Relaxed crystal structures

Y2MgCu4Ge4 (Immm), relaxed in r2SCAN:
{"group": "Immm", "cell": {"a": 4.18, "b": 6.487, "c": 13.835}, "sites": [["Y", "4i", 0, 0, 0.3696], ["Mg", "2b", 0, 0.5, 0.5], ["Cu", "8l", 0, 0.1902, 0.1692], ["Ge", "4g", 0, 0.305, 0], ["Ge", "4j", 0.5, 0, 0.2147]]}

Cu7Ge (Fm-3m), relaxed in LDA:
{"group": "Fm-3m", "cell": {"a": 7.125}, "sites": [["Cu", "4a", 0, 0, 0], ["Cu", "24d", 0, 0.25, 0.25], ["Ge", "4b", 0.5, 0.5, 0.5]]}

Y2ScCu4Ge4 (Immm), relaxed in r2SCAN:
{"group": "Immm", "cell": {"a": 4.165, "b": 6.503, "c": 13.751}, "sites": [["Y", "4i", 0, 0, 0.37], ["Sc", "2b", 0, 0.5, 0.5], ["Cu", "8l", 0, 0.1898, 0.1695], ["Ge", "4g", 0, 0.3006, 0], ["Ge", "4j", 0.5, 0, 0.2134]]}

Y2HfCu4Ge4 (Imm2), relaxed in r2SCAN:
{"group": "Imm2", "cell": {"a": 4.091, "b": 6.632, "c": 13.566}, "sites": [["Hf", "2a", 0, 0, 0.37], ["Y", "2a", 0, 0, 0.6252], ["Y", "2b", 0, 0.5, 0.4962], ["Cu", "4d", 0, 0.1891, 0.1709], ["Cu", "4d", 0, 0.1931, 0.8273], ["Ge", "4d", 0, 0.3108, 0.9945], ["Ge", "2b", 0, 0.5, 0.7182], ["Ge", "2b", 0, 0.5, 0.2814]]}

CaYHfCu4Ge4 (Imm2), relaxed in r2SCAN:
{"group": "Imm2", "cell": {"a": 4.065, "b": 6.685, "c": 13.664}, "sites": [["Hf", "2a", 0, 0, 0.37], ["Y", "2a", 0, 0, 0.6263], ["Ca", "2b", 0, 0.5, 0.4989], ["Cu", "4d", 0, 0.1894, 0.172], ["Cu", "4d", 0, 0.1938, 0.8287], ["Ge", "4d", 0, 0.3162, 0.9948], ["Ge", "2b", 0, 0.5, 0.7204], ["Ge", "2b", 0, 0.5, 0.2824]]}
